Relaxed structures from a DFT study of interstitial H in amorphous In-Ga-Zn oxide (In:Ga:Zn = 1:3:6)

They can include metastable forms and reference structures, such as a clean host or a free molecule. Learned potentials proposed many of the starting structures, and made any amorphous part.

A periodic cell (Ga21HIn7O84Zn42, charge +1), relaxed in HSE06:
155
Lattice="12.3828 0 0 0 12.3828 0 0 0 12.3828" pbc="T T T"
Zn 0.275 3.871 0.161
O 10.699 3.893 0.258
O 0.307 1.993 0.38
O 3.737 3.027 0.606
O 1.059 7.434 0.584
O 11.741 9.803 0.684
Ga 5.041 1.727 0.824
O 3.116 5.536 0.795
H 2.539 6.326 0.769
Ga 1.16 9.31 0.752
Ga 7.703 10.164 0.767
Zn 10.379 8.467 0.86
Zn 11.272 11.73 0.911
O 6.836 2.144 1.032
O 9.854 6.683 0.959
O 2.458 0.047 1.143
O 9.971 0.747 1.263
Zn 7.504 3.899 1.342
Zn 4.905 6.116 1.346
Ga 5.439 8.833 1.283
Zn 8.054 0.591 1.407
Ga 1.181 1.215 1.747
O 7.214 8.397 1.767
O 0.408 4.891 1.963
Zn 2.442 4.092 2.085
Zn 8.264 6.468 2.07
Zn 10.853 4.242 2.158
O 6.303 5.207 2.24
Ga 0.421 6.71 2.189
O 1.949 9.707 2.291
O 7.786 11.22 2.251
O 12.318 0.036 2.468
O 4.796 10.223 2.471
Zn 3.74 11.821 2.528
O 4.757 1.188 2.573
O 8.94 4.42 2.581
O 4.701 7.626 2.56
O 1.819 2.472 2.999
O 11.446 7.691 3.036
Zn 10.613 0.883 3.187
Zn 1.094 11.129 3.343
Zn 3.296 8.767 3.359
Zn 6.48 1.582 3.543
O 1.689 7.118 3.473
Zn 6.394 10.759 3.501
O 8.433 1.569 3.591
O 11.001 2.87 3.638
O 3.599 4.558 3.615
Zn 6.462 7.776 3.724
Zn 3.701 2.307 3.818
Ga 5.448 4.79 3.815
Ga 9.156 3.211 3.986
O 8.353 7.016 3.961
O 2.595 12.069 4.111
Ga 10.134 7.389 4.294
Zn 0.438 2.98 4.425
Zn 0.527 8.365 4.43
O 5.681 3.117 4.471
Zn 2.284 5.678 4.556
O 0.223 10.19 4.729
O 10.173 12.075 4.665
O 6.446 12.346 4.658
O 6.547 9.333 4.873
O 5.994 6.084 5.01
Zn 8.331 12.317 5.068
O 10.343 5.908 5.334
O 10.001 8.957 5.328
O 3.224 9.091 5.259
Ga 10.964 10.614 5.309
O 8.445 3.8 5.503
Ga 2.19 0.584 5.607
O 0.58 1.448 5.604
O 1.094 4.462 5.629
O 3.751 1.62 5.701
In 8.068 5.819 5.808
Zn 8.145 9.301 6.017
Zn 4.951 9.506 5.989
Zn 5.296 0.337 6.127
Zn 5.03 3.047 6.321
O 2.886 6.322 6.3
O 0.291 7.696 6.299
Zn 4.801 6.315 6.51
In 11.882 5.605 6.703
O 8.407 11.166 6.744
In 2.273 8.23 6.877
Zn 7.997 2.913 7.141
O 7.839 7.595 7.054
Zn 11.05 8.528 7.139
O 6.312 1.815 7.183
Zn 12.156 2.022 7.204
Ga 2.364 4.669 7.221
O 11.267 10.496 7.166
O 5.231 11.077 7.158
O 4.308 4.47 7.383
O 4.889 8.046 7.405
O 2.181 12.315 7.375
O 7.453 4.865 7.717
O 11.366 3.687 7.83
Zn 0.622 11.131 7.754
O 10.54 6.798 7.947
Zn 9.967 12.019 7.895
O 9.29 1.682 7.963
Zn 7.02 11.07 8.1
O 1.794 3.019 8.166
O 1.109 5.641 8.226
Ga 6.495 7.967 8.291
O 2.071 9.752 8.292
O 11.928 0.422 8.393
Zn 3.759 11.27 8.369
Ga 2.489 1.401 8.567
Zn 8.838 5.935 8.656
O 4.178 0.928 8.84
Zn 5.742 4.663 8.885
Ga 5.864 1.521 8.972
Ga 10.094 2.798 9.163
O 7.157 9.421 9.174
In 0.37 4.17 9.465
O 6.019 6.675 9.562
Zn 11.26 7.243 9.639
O 9.285 11.33 9.588
O 6.675 12.358 9.643
O 6.27 3.033 9.837
O 9.362 4.368 9.819
O 11.1 9.079 9.817
Zn 2.708 9.332 10.114
O 1.759 0.799 10.177
Ga 12.301 0.822 10.176
O 11.639 2.545 10.247
In 9.006 9.309 10.161
O 4.076 10.809 10.306
O 4.327 4.94 10.447
O 8.84 7.106 10.364
O 2.815 7.469 10.483
Ga 8.411 0.18 10.559
Ga 4.47 6.759 10.629
O 11.863 5.858 10.72
O 9.093 1.849 10.827
Zn 7.827 3.398 10.83
Zn 11.939 10.248 11.007
O 1.583 4.444 11.221
Zn 1.277 6.514 11.199
Ga 5.773 11.451 11.214
Zn 7.142 6.676 11.319
O 11.585 12.079 11.366
O 1.582 10.158 11.519
In 9.858 5.492 11.626
In 2.807 12.045 11.562
Ga 3.332 4.166 11.68
O 4.757 0.449 11.93
O 7.546 11.905 12.026
O 7.769 4.939 12.056
O 5.406 7.215 12.181
O 9.121 9.531 12.216
Zn 10.61 1.967 12.279
O 6.004 9.921 12.265

A periodic cell (Ga21HIn7O84Zn42, charge -1), relaxed in r2SCAN:
155
Lattice="12.3828 0 0 0 12.3828 0 0 0 12.3828" pbc="T T T"
Zn 0.187 3.878 0.23
O 10.606 3.908 0.254
O 0.223 1.986 0.36
O 3.78 2.88 0.487
O 0.633 7.562 0.68
O 11.707 9.927 0.651
Ga 7.731 10.072 0.733
Ga 5.078 1.67 0.796
O 2.924 5.411 0.759
Ga 1.097 9.359 0.765
Zn 11.256 11.798 0.874
O 9.795 6.62 0.956
Zn 10.474 8.418 0.978
O 2.418 0.045 1.109
O 6.86 2.103 1.111
O 9.94 0.768 1.25
Ga 5.398 8.738 1.182
Zn 8.042 0.52 1.329
Zn 7.43 3.933 1.27
Zn 4.622 6.095 1.261
Ga 1.161 1.245 1.704
O 7.169 8.34 1.74
O 0.248 4.997 2.042
Zn 8.197 6.523 2.043
Zn 2.301 4.21 2.093
Zn 10.697 4.446 2.126
O 6.18 5.253 2.078
O 7.797 11.165 2.202
Ga 0.295 6.834 2.342
O 1.973 9.746 2.273
O 4.781 10.188 2.413
O 12.3 0.082 2.467
O 4.648 7.595 2.54
Zn 3.713 11.796 2.475
O 4.731 1.154 2.554
O 8.797 4.439 2.601
O 1.784 2.535 2.934
O 11.234 7.865 2.895
Zn 10.589 0.912 3.178
Zn 3.331 8.812 3.335
Zn 1.046 11.144 3.303
Zn 6.492 1.566 3.446
Zn 6.382 10.745 3.436
O 8.441 1.543 3.644
O 10.96 2.917 3.554
O 3.581 4.538 3.623
O 1.578 7.179 3.601
Zn 3.69 2.366 3.709
Ga 5.446 4.802 3.696
Zn 6.431 7.761 3.698
Ga 9.132 3.21 3.969
O 8.362 7.066 3.961
O 2.588 12.044 4.072
Ga 10.148 7.502 4.304
Zn 0.363 3.068 4.353
O 5.768 3.144 4.377
Zn 2.283 5.698 4.547
O 10.157 12.06 4.628
O 6.424 12.329 4.588
O 0.232 10.244 4.742
O 6.529 9.339 4.828
O 6.031 6.063 4.915
Zn 1.058 8.569 4.874
Zn 8.313 12.325 5.05
O 10.427 5.995 5.304
O 3.081 9.007 5.303
Ga 10.959 10.617 5.312
O 9.997 8.989 5.421
Ga 2.18 0.654 5.516
O 0.564 1.517 5.508
O 8.563 3.822 5.541
O 3.77 1.665 5.587
O 1.074 4.484 5.605
In 8.109 5.837 5.771
Zn 4.881 9.517 5.88
Zn 5.257 0.333 6.042
Zn 8.117 9.303 6.021
Zn 5.086 3.058 6.212
O 2.939 6.268 6.282
Zn 4.861 6.215 6.438
O 0.438 7.805 6.58
In 11.934 5.7 6.716
O 8.364 11.189 6.722
O 6.32 1.792 7.109
Zn 7.976 2.946 7.14
O 7.905 7.586 7.076
O 5.171 11.075 7.082
Zn 12.276 2.115 7.166
Ga 2.391 4.647 7.198
O 5.03 8.009 7.158
O 11.25 10.587 7.176
O 2.172 0.047 7.281
O 4.345 4.406 7.348
In 2.516 8.09 7.305
Zn 11.135 8.619 7.311
O 7.431 4.876 7.683
Zn 0.624 11.224 7.714
O 11.393 3.729 7.816
Zn 9.956 12.062 7.871
O 9.245 1.682 7.969
O 10.604 6.824 8.03
Zn 6.957 11.047 8.039
O 1.778 3.019 8.115
O 1.165 5.643 8.228
O 11.934 0.517 8.349
Ga 6.486 7.932 8.269
O 2.049 9.984 8.286
Zn 3.695 11.254 8.314
Ga 2.51 1.422 8.539
Zn 8.84 5.993 8.614
O 4.188 0.907 8.818
Ga 5.876 1.512 8.906
Zn 5.692 4.686 8.9
Ga 10.134 2.841 9.073
O 7.125 9.421 9.141
O 3.278 7.792 9.258
In 0.391 4.228 9.517
O 5.966 6.644 9.516
O 9.327 11.285 9.563
O 6.693 12.347 9.584
Zn 11.499 7.224 9.691
O 11.138 9.052 9.743
O 6.246 3.029 9.792
O 9.352 4.381 9.752
O 1.768 0.821 10.148
Ga 12.303 0.87 10.149
In 9.003 9.249 10.146
Zn 2.68 9.359 10.103
O 11.607 2.579 10.239
O 8.729 7.092 10.344
O 4.109 10.822 10.276
O 4.191 4.971 10.373
Ga 8.43 0.156 10.499
Ga 4.236 6.823 10.48
Zn 7.836 3.391 10.739
O 9.062 1.835 10.82
O 11.911 5.839 10.828
Zn 11.904 10.255 10.971
Ga 5.798 11.377 11.152
O 1.54 4.278 11.272
Zn 6.986 6.62 11.267
O 11.588 12.093 11.31
H 2.694 7.238 11.385
O 1.601 10.128 11.502
In 2.838 12.055 11.526
In 9.817 5.531 11.565
Ga 3.337 4.166 11.728
Zn 1.412 6.312 11.8
O 4.818 0.34 11.963
O 7.705 4.908 11.972
O 7.585 11.837 11.967
O 5.247 7.223 12.103
O 9.167 9.417 12.221
O 6.047 9.854 12.215
Zn 10.54 2.002 12.251

A periodic cell (Ga21HIn7O84Zn42, charge -1), relaxed in HSE06:
155
Lattice="12.3828 0 0 0 12.3828 0 0 0 12.3828" pbc="T T T"
Zn 0.175 3.873 0.198
O 10.6 3.903 0.248
O 0.221 1.986 0.36
O 3.791 2.87 0.455
O 2.938 5.403 0.748
O 0.642 7.564 0.688
O 11.71 9.927 0.66
Ga 7.724 10.067 0.733
Ga 5.071 1.665 0.804
Ga 1.098 9.357 0.766
O 9.77 6.635 0.917
Zn 11.273 11.81 0.875
Zn 10.463 8.424 0.976
O 2.409 0.05 1.102
O 6.848 2.094 1.144
Zn 4.629 6.109 1.248
Ga 5.402 8.746 1.187
Zn 8.045 0.51 1.309
O 9.939 0.768 1.255
Zn 7.422 3.931 1.269
Ga 1.163 1.255 1.702
O 7.167 8.345 1.745
O 0.256 4.997 2.022
Zn 2.283 4.24 2.106
Zn 10.713 4.398 2.124
O 6.173 5.248 2.081
Zn 8.22 6.512 2.053
O 7.793 11.162 2.19
Ga 0.286 6.832 2.34
O 1.975 9.753 2.265
O 4.778 10.194 2.41
O 12.304 0.097 2.466
O 4.646 7.606 2.527
Zn 3.697 11.802 2.481
O 4.718 1.154 2.554
O 8.807 4.432 2.592
O 1.785 2.542 2.929
O 11.205 7.825 2.882
Zn 10.579 0.912 3.182
Zn 3.338 8.831 3.328
Zn 1.038 11.145 3.301
Zn 6.49 1.575 3.446
Zn 6.383 10.746 3.43
O 10.959 2.922 3.57
O 3.57 4.559 3.622
O 1.557 7.17 3.604
O 8.445 1.556 3.668
Zn 3.691 2.377 3.706
Ga 5.434 4.809 3.693
Zn 6.435 7.761 3.691
Ga 9.129 3.22 3.973
O 8.364 7.052 3.969
O 2.575 12.035 4.087
Ga 10.147 7.489 4.313
Zn 0.373 3.063 4.361
O 5.742 3.15 4.367
Zn 2.281 5.713 4.569
O 10.155 12.049 4.625
O 6.427 12.332 4.578
O 0.196 10.205 4.691
O 6.523 9.338 4.822
O 6.023 6.061 4.913
Zn 1.074 8.566 4.886
Zn 8.314 12.335 5.056
O 10.435 6 5.323
O 3.089 8.995 5.306
Ga 10.954 10.609 5.303
O 9.998 8.981 5.419
Ga 2.184 0.658 5.521
O 0.576 1.526 5.521
O 8.544 3.84 5.53
O 3.771 1.657 5.58
O 1.075 4.49 5.619
In 8.095 5.841 5.773
Zn 4.889 9.512 5.898
Zn 5.27 0.331 6.038
Zn 8.116 9.299 6.008
Zn 5.076 3.049 6.21
O 2.934 6.276 6.303
Zn 4.854 6.223 6.434
O 0.456 7.804 6.593
In 11.939 5.701 6.724
O 8.363 11.184 6.719
O 6.319 1.797 7.109
Zn 7.981 2.955 7.137
O 7.901 7.582 7.062
O 5.178 11.079 7.088
Zn 12.291 2.113 7.186
Ga 2.385 4.648 7.206
O 5.038 8.008 7.171
O 11.266 10.586 7.16
O 2.173 0.058 7.287
O 4.336 4.407 7.338
In 2.521 8.093 7.316
Zn 11.141 8.612 7.285
O 7.44 4.886 7.679
Zn 0.633 11.227 7.72
O 11.404 3.734 7.822
Zn 9.962 12.049 7.875
O 9.257 1.696 7.965
O 10.613 6.825 8.025
O 1.782 3.019 8.129
Zn 6.967 11.041 8.052
O 1.157 5.634 8.229
Ga 6.5 7.921 8.269
O 2.064 9.986 8.283
Zn 3.702 11.266 8.319
O 11.942 0.513 8.363
Ga 2.506 1.422 8.553
Zn 8.852 5.986 8.617
O 4.186 0.918 8.819
Ga 5.875 1.509 8.9
Zn 5.681 4.681 8.896
Ga 10.149 2.844 9.068
O 7.147 9.404 9.135
O 3.272 7.786 9.262
In 0.387 4.237 9.519
O 5.97 6.638 9.511
O 9.307 11.28 9.557
O 6.686 12.349 9.587
Zn 11.48 7.224 9.693
O 6.253 3.026 9.774
O 9.361 4.373 9.753
O 11.125 9.053 9.769
Zn 2.69 9.366 10.104
O 1.772 0.808 10.157
Ga 12.309 0.872 10.158
O 11.619 2.58 10.231
In 9.005 9.245 10.153
O 8.738 7.088 10.34
O 4.106 10.832 10.287
O 4.19 4.977 10.376
Ga 8.424 0.152 10.494
Ga 4.245 6.823 10.476
Zn 7.844 3.385 10.72
O 9.062 1.823 10.818
O 11.899 5.833 10.825
Zn 11.904 10.254 10.992
Ga 5.795 11.383 11.163
O 1.541 4.29 11.262
Zn 6.992 6.606 11.258
O 11.58 12.097 11.307
H 2.704 7.273 11.394
O 1.602 10.129 11.509
In 2.839 12.054 11.533
In 9.814 5.52 11.564
Ga 3.334 4.165 11.723
Zn 1.43 6.314 11.812
O 4.812 0.332 11.977
O 7.708 4.891 11.964
O 7.578 11.838 11.958
O 5.255 7.229 12.092
Zn 10.534 1.994 12.249
O 9.157 9.427 12.217
O 6.043 9.859 12.22

A periodic cell (Ga21HIn7O84Zn42, charge -1), relaxed in r2SCAN:
155
Lattice="12.3828 0 0 0 12.3828 0 0 0 12.3828" pbc="T T T"
Zn 0.259 3.843 0.153
O 0.255 1.948 0.347
O 10.679 3.877 0.251
O 3.745 2.839 0.498
Ga 5.18 8.688 0.484
O 3.056 5.48 0.645
O 0.804 7.541 0.577
O 11.772 9.873 0.729
Ga 5.075 1.647 0.828
Ga 1.2 9.354 0.799
Ga 7.668 9.947 0.769
Zn 10.5 8.43 0.946
Zn 11.258 11.737 0.927
O 9.796 6.671 0.983
O 6.85 2.098 1.137
O 2.428 0.014 1.177
O 9.948 0.725 1.293
Zn 7.426 3.916 1.344
Zn 8.039 0.488 1.358
Zn 4.629 6.318 1.409
O 6.929 8.32 1.589
Ga 1.163 1.232 1.73
O 0.321 4.924 1.945
Zn 2.399 4.198 1.988
Zn 8.085 6.515 1.957
H 4.664 9.942 2.041
Zn 10.771 4.34 2.132
O 6.244 5.309 2.098
Ga 0.381 6.74 2.179
O 7.696 11.111 2.182
O 1.944 9.662 2.391
O 12.315 0.057 2.496
O 4.735 1.22 2.608
O 8.873 4.407 2.598
Zn 3.647 11.975 2.667
O 1.799 2.544 2.919
O 4.645 10.352 2.94
O 11.392 7.776 2.996
O 4.609 7.211 3.136
Zn 10.617 0.896 3.202
Zn 3.256 8.588 3.428
Zn 1.067 11.121 3.367
Zn 6.507 1.658 3.486
O 1.604 7.104 3.51
O 8.463 1.536 3.634
O 11.012 2.888 3.581
O 3.555 4.523 3.586
Zn 6.388 7.891 3.59
Zn 6.465 10.796 3.589
Ga 5.392 4.999 3.718
Zn 3.712 2.458 3.771
O 8.293 7.088 3.863
Ga 9.17 3.196 3.972
Ga 10.066 7.441 4.234
O 2.503 12.096 4.191
O 5.736 3.25 4.333
Zn 0.43 3.007 4.369
Zn 2.294 5.669 4.531
Zn 0.509 8.391 4.464
O 6.461 0.039 4.653
O 10.18 12.097 4.689
O 0.196 10.205 4.765
O 6.555 9.336 4.905
Zn 8.343 0.022 5.121
O 6.071 5.966 5.131
O 10.323 5.971 5.299
O 3.127 9.12 5.315
O 9.985 8.968 5.35
Ga 10.94 10.627 5.35
O 8.587 3.765 5.548
Ga 2.189 0.681 5.648
O 0.563 1.505 5.601
O 1.086 4.461 5.603
O 3.772 1.699 5.653
In 8.092 5.785 5.763
Zn 4.894 9.51 5.939
Zn 8.144 9.289 6.044
Zn 5.253 0.377 6.084
Zn 5.146 3.135 6.176
O 2.899 6.308 6.273
O 0.267 7.707 6.322
Zn 4.807 6.321 6.491
In 11.878 5.612 6.676
O 8.43 11.187 6.73
In 2.254 8.197 6.945
O 7.893 7.548 7.034
O 6.336 1.837 7.118
O 5.207 11.104 7.105
Zn 12.23 2.062 7.243
Zn 8.053 2.901 7.161
Ga 2.387 4.642 7.191
Zn 11.032 8.532 7.197
O 11.267 10.496 7.209
O 4.327 4.432 7.333
O 4.878 8.066 7.383
O 2.202 12.35 7.394
O 7.518 4.81 7.721
O 11.382 3.713 7.822
Zn 0.635 11.145 7.795
Zn 9.997 12.016 7.925
O 9.313 1.643 7.992
O 10.611 6.794 8.017
Zn 7.002 11.052 8.025
O 1.788 2.995 8.136
O 1.142 5.653 8.18
Ga 6.513 7.929 8.23
O 2.062 9.765 8.344
Zn 3.739 11.236 8.345
O 11.967 0.433 8.42
Ga 2.531 1.415 8.621
Zn 8.892 5.935 8.628
Zn 5.783 4.583 8.804
O 4.219 0.918 8.875
Ga 5.912 1.511 8.906
O 7.223 9.396 9.047
Ga 10.151 2.8 9.147
O 6.005 6.584 9.431
In 0.409 4.233 9.491
O 9.34 11.277 9.607
O 6.733 12.341 9.571
Zn 11.496 7.235 9.677
O 6.343 2.991 9.815
O 9.411 4.368 9.801
O 11.125 9.043 9.837
O 1.803 0.787 10.22
Ga 12.34 0.839 10.225
O 11.686 2.563 10.229
Zn 2.741 9.275 10.167
In 8.996 9.256 10.212
O 4.256 4.788 10.27
O 8.8 7.073 10.349
O 4.104 10.77 10.256
Ga 4.414 6.6 10.446
O 2.79 7.389 10.417
Ga 8.476 0.16 10.545
O 9.157 1.832 10.821
Zn 7.899 3.369 10.802
O 11.946 5.838 10.798
Zn 11.936 10.232 11.034
Ga 5.87 11.411 11.101
O 1.611 4.306 11.222
Zn 7.133 6.524 11.215
O 11.576 12.071 11.367
O 1.602 10.156 11.531
In 9.902 5.519 11.608
Zn 1.545 6.362 11.61
In 2.859 11.986 11.592
Ga 3.405 4.131 11.704
O 6.321 9.747 11.794
O 4.831 0.252 12.037
O 7.812 4.864 12.032
O 5.406 6.96 11.998
O 7.578 11.944 12.005
Zn 10.58 1.956 12.313
O 9.203 9.482 12.285

A periodic cell (Ga21HIn7O84Zn42, charge -1), relaxed in HSE06:
155
Lattice="12.3828 0 0 0 12.3828 0 0 0 12.3828" pbc="T T T"
Zn 0.251 3.839 0.132
O 10.674 3.871 0.247
O 0.253 1.948 0.348
Ga 5.127 8.714 0.443
O 3.759 2.856 0.503
O 3.068 5.485 0.637
O 0.803 7.54 0.582
O 11.771 9.871 0.738
Ga 5.061 1.643 0.845
Ga 1.198 9.349 0.802
Ga 7.648 9.893 0.791
Zn 10.491 8.432 0.927
Zn 11.268 11.748 0.931
O 9.79 6.675 0.963
O 2.418 0.017 1.168
O 6.833 2.083 1.195
Zn 8.039 0.463 1.327
O 9.942 0.727 1.297
Zn 7.427 3.906 1.342
Zn 4.655 6.317 1.399
O 6.93 8.293 1.589
Ga 1.162 1.237 1.729
O 0.333 4.919 1.927
Zn 2.409 4.209 1.991
Zn 8.106 6.488 1.976
H 4.642 9.957 2.037
Zn 10.787 4.302 2.129
O 6.247 5.295 2.105
Ga 0.385 6.728 2.174
O 7.68 11.097 2.158
O 1.935 9.661 2.39
O 12.313 0.067 2.495
O 4.717 1.21 2.612
O 8.885 4.399 2.591
Zn 3.622 11.977 2.676
O 1.798 2.544 2.916
O 4.637 10.361 2.928
O 11.386 7.732 3.004
O 4.61 7.2 3.131
Zn 10.601 0.899 3.206
Zn 3.255 8.582 3.421
Zn 1.054 11.12 3.371
Zn 6.514 1.669 3.476
O 1.601 7.094 3.504
O 11.014 2.896 3.598
O 3.549 4.532 3.591
Zn 6.387 7.9 3.565
Zn 6.45 10.809 3.574
O 8.477 1.552 3.672
Ga 5.385 5.004 3.718
Zn 3.716 2.463 3.77
O 8.295 7.071 3.876
Ga 9.175 3.212 3.983
Ga 10.064 7.418 4.247
O 2.484 12.094 4.203
O 5.716 3.25 4.324
Zn 0.441 3.004 4.376
Zn 0.48 8.372 4.441
Zn 2.299 5.68 4.55
O 6.468 0.045 4.639
O 0.179 10.184 4.748
O 10.177 12.076 4.678
O 6.555 9.34 4.881
Zn 8.348 0.031 5.127
O 6.061 5.945 5.143
O 10.322 5.97 5.329
O 9.987 8.958 5.342
O 3.147 9.109 5.312
Ga 10.936 10.617 5.345
O 8.571 3.789 5.544
O 0.577 1.518 5.619
O 3.774 1.69 5.649
O 1.09 4.468 5.617
Ga 2.194 0.685 5.656
In 8.075 5.792 5.772
Zn 4.91 9.504 5.949
Zn 8.14 9.286 6.018
Zn 5.271 0.378 6.076
Zn 5.133 3.133 6.171
O 2.89 6.323 6.297
O 0.27 7.698 6.309
Zn 4.797 6.332 6.493
In 11.882 5.609 6.687
O 8.428 11.18 6.725
In 2.238 8.214 6.914
O 7.899 7.552 7.027
O 6.336 1.849 7.114
O 5.215 11.109 7.105
Zn 8.059 2.914 7.16
Ga 2.381 4.647 7.2
Zn 11.031 8.52 7.165
O 11.274 10.492 7.198
Zn 12.249 2.066 7.266
O 4.314 4.433 7.329
O 4.913 8.067 7.382
O 2.206 12.356 7.402
O 7.527 4.824 7.726
O 11.392 3.719 7.831
Zn 0.64 11.146 7.793
Zn 10.002 12.005 7.925
O 9.326 1.658 7.987
O 10.624 6.798 8.018
Zn 7.012 11.041 8.035
O 1.79 2.995 8.153
O 1.134 5.645 8.185
Ga 6.534 7.921 8.236
O 2.056 9.749 8.329
O 11.978 0.429 8.432
Zn 3.757 11.257 8.352
Ga 2.526 1.414 8.634
Zn 8.908 5.934 8.637
Zn 5.779 4.585 8.798
O 4.217 0.934 8.87
Ga 5.909 1.514 8.894
Ga 10.165 2.802 9.149
O 7.244 9.382 9.052
O 6.008 6.582 9.431
In 0.407 4.244 9.498
O 9.325 11.278 9.6
O 6.725 12.348 9.558
Zn 11.478 7.237 9.685
O 6.35 2.991 9.796
O 9.425 4.367 9.803
O 11.111 9.043 9.876
O 1.809 0.771 10.229
Ga 12.35 0.84 10.233
O 11.703 2.564 10.219
Zn 2.733 9.28 10.156
In 8.998 9.261 10.222
O 4.265 4.79 10.281
O 4.098 10.781 10.261
Ga 4.424 6.596 10.449
O 8.808 7.072 10.355
O 2.808 7.395 10.421
Ga 8.47 0.175 10.519
O 9.166 1.835 10.805
Zn 7.907 3.375 10.775
O 11.936 5.834 10.801
Zn 11.937 10.237 11.056
Ga 5.876 11.439 11.115
O 1.615 4.314 11.219
Zn 7.139 6.516 11.218
O 11.573 12.079 11.368
O 1.601 10.152 11.537
In 9.902 5.51 11.613
Zn 1.569 6.369 11.62
In 2.86 11.975 11.599
Ga 3.404 4.134 11.705
O 6.315 9.774 11.809
O 4.817 0.266 12.036
O 7.815 4.851 12.029
O 5.411 6.977 11.989
O 7.564 11.989 11.973
Zn 10.577 1.949 12.31
O 9.183 9.487 12.285

A periodic cell (Ga21HIn7O84Zn42, charge -1), relaxed in r2SCAN:
155
Lattice="12.3828 0 0 0 12.3828 0 0 0 12.3828" pbc="T T T"
Zn 0.314 3.893 0.222
O 10.705 3.879 0.203
O 0.34 1.995 0.334
O 3.915 3.227 0.541
O 0.663 7.535 0.577
O 11.669 9.909 0.707
Ga 7.679 10.153 0.735
Ga 5.05 1.774 0.787
Zn 10.4 8.473 0.835
Ga 1.065 9.338 0.792
Zn 11.234 11.786 0.884
O 6.857 2.14 1.021
O 2.899 5.822 1.048
O 9.82 6.696 0.955
O 2.466 0.049 1.154
O 9.96 0.8 1.239
Ga 5.428 8.751 1.241
Zn 7.515 3.909 1.306
Zn 4.829 5.99 1.284
Zn 8.046 0.59 1.371
Ga 1.174 1.223 1.731
H 2.65 6.465 1.74
O 7.211 8.419 1.765
Zn 2.642 4.032 1.897
O 0.242 4.881 1.992
Zn 8.206 6.535 2.029
Zn 10.778 4.209 2.122
O 6.292 5.206 2.21
Ga 0.25 6.683 2.171
O 7.761 11.224 2.22
O 1.9 9.681 2.332
O 12.306 0.061 2.462
O 4.747 1.219 2.534
O 4.768 10.18 2.452
Zn 3.782 11.825 2.503
O 8.908 4.398 2.597
O 4.691 7.575 2.565
O 1.825 2.535 2.906
O 11.368 7.749 3.044
Zn 10.594 0.885 3.174
O 1.643 7.051 3.371
Zn 3.339 8.808 3.355
Zn 1.094 11.17 3.359
Zn 6.465 1.582 3.511
Zn 6.388 10.714 3.48
O 8.421 1.551 3.611
O 10.991 2.837 3.644
O 3.613 4.492 3.601
Zn 3.636 2.258 3.814
Ga 5.456 4.761 3.803
Zn 6.388 7.748 3.756
O 8.292 7.015 3.943
Ga 9.148 3.197 4.008
O 2.609 12.141 4.022
Ga 10.074 7.404 4.293
Zn 0.564 8.38 4.339
Zn 0.448 2.923 4.392
O 5.745 3.112 4.494
Zn 2.24 5.607 4.467
O 10.153 12.055 4.625
O 6.424 12.319 4.601
O 0.2 10.187 4.701
O 6.47 9.324 4.892
O 5.972 6.067 5.014
Zn 8.312 12.328 5.042
O 10.27 5.925 5.349
O 3.169 9.035 5.262
O 9.927 8.968 5.316
Ga 10.936 10.596 5.291
O 8.474 3.798 5.539
O 0.699 1.432 5.599
O 1.075 4.419 5.604
Ga 2.263 0.468 5.669
O 3.795 1.577 5.659
In 8.041 5.82 5.821
Zn 8.089 9.329 6.017
Zn 4.858 9.533 6.042
Zn 5.315 0.313 6.099
O 2.879 6.261 6.207
O 0.211 7.634 6.158
Zn 5.012 3.017 6.325
Zn 4.779 6.29 6.518
In 11.856 5.571 6.669
O 8.39 11.196 6.718
In 2.171 8.126 6.874
O 6.369 1.796 7.121
O 7.835 7.619 7.063
Zn 11.025 8.496 7.108
O 2.241 11.794 7.14
Zn 8.002 2.931 7.17
Ga 2.345 4.648 7.197
O 11.204 10.449 7.151
O 5.232 11.091 7.185
Zn 0.134 2.054 7.293
O 4.307 4.449 7.401
O 4.863 8.023 7.405
O 7.452 4.891 7.75
Zn 0.607 11.008 7.69
O 11.45 3.687 7.81
Zn 9.994 12.053 7.867
O 9.264 1.673 7.986
O 10.608 6.807 8.004
Zn 7.021 11.067 8.081
O 1.787 3.03 8.201
O 1.128 5.711 8.186
O 11.937 0.392 8.302
Ga 6.474 7.978 8.299
O 1.646 9.379 8.416
Zn 3.708 11.544 8.365
O 4.165 1.088 8.621
Zn 8.887 5.963 8.661
Ga 5.905 1.523 8.904
Zn 5.74 4.7 8.939
Ga 10.192 2.814 9.066
O 7.147 9.438 9.174
Ga 2.876 2.076 9.44
In 0.403 4.283 9.539
O 9.294 11.314 9.549
O 6.016 6.721 9.596
Zn 11.602 7.288 9.594
O 6.662 12.356 9.619
O 6.321 3.021 9.803
O 9.425 4.358 9.769
O 11.123 9.061 9.853
O 1.809 0.634 10.078
Ga 12.358 0.786 10.063
Zn 2.652 9.318 10.054
In 9.03 9.267 10.124
O 11.705 2.524 10.195
O 4.041 10.834 10.221
O 8.811 7.092 10.358
Ga 8.426 0.17 10.527
O 4.416 4.959 10.519
Ga 4.47 6.753 10.7
O 2.852 7.519 10.666
O 9.119 1.827 10.824
Zn 7.901 3.388 10.779
O 11.93 5.879 10.758
Zn 11.945 10.281 10.985
Ga 3.382 3.599 11.162
Ga 5.756 11.451 11.178
O 1.665 4.468 11.32
Zn 7.154 6.648 11.322
O 11.601 12.118 11.322
In 9.921 5.531 11.579
Zn 1.546 6.417 11.63
O 1.565 10.139 11.552
In 2.774 11.97 11.585
O 4.737 0.461 11.906
O 7.81 4.915 12.019
O 7.537 11.893 11.994
Zn 10.661 1.962 12.187
O 5.454 7.196 12.246
O 9.098 9.509 12.189
O 5.956 9.923 12.25
